Relaxed structures from a DFT study of gaseous WOCl4(AsH3); name: (arsine)tetrachlorooxotungsten

They can include metastable forms and fragments. An ion may have rearranged or come apart. Learned potentials proposed many of the starting structures.

The neutral form of WOCl4(AsH3) (1 As, 4 Cl, 3 H, 1 O and 1 W atoms, singlet), relaxed in ωB97X-D3(BJ):
10
pbc="F F F"
W 1.168 0.041 -0.68
O 2.588 0.169 -1.551
Cl -0.324 -0.225 -2.415
Cl 1.99 0.25 1.458
Cl 1.089 -2.232 -0.354
Cl 0.569 2.267 -0.593
As -1.293 -0.069 0.765
H -1.948 -1.381 1.096
H -2.477 0.618 0.147
H -1.361 0.561 2.127

The cation of WOCl4(AsH3) (1 As, 4 Cl, 3 H, 1 O and 1 W atoms, charge +1, doublet), relaxed in ωB97X-D3(BJ):
10
pbc="F F F"
W 1.565 -0.838 -0.57
O 2.104 0.655 -1.035
Cl -0.567 -1.025 -1.372
Cl 3.02 -1.626 0.932
Cl 2.307 -2.171 -2.182
Cl 0.398 -0.15 1.453
As -1.937 0.943 0.738
H -3.281 0.575 0.173
H -1.394 1.997 -0.167
H -2.214 1.64 2.031

The anion of WOCl4(AsH3) (1 As, 4 Cl, 3 H, 1 O and 1 W atoms, charge -1, doublet), relaxed in ωB97X-D3(BJ):
10
pbc="F F F"
W -1.206 0.66 -0.33
O -2.673 1.349 -0.766
Cl 0.063 0.931 -2.322
Cl -1.638 -0.006 1.91
Cl -1.534 -1.616 -0.96
Cl -0.017 2.512 0.551
As 1.27 -0.662 0.357
H 2.015 -1.396 -0.73
H 1.24 -1.803 1.345
H 2.48 0.031 0.946
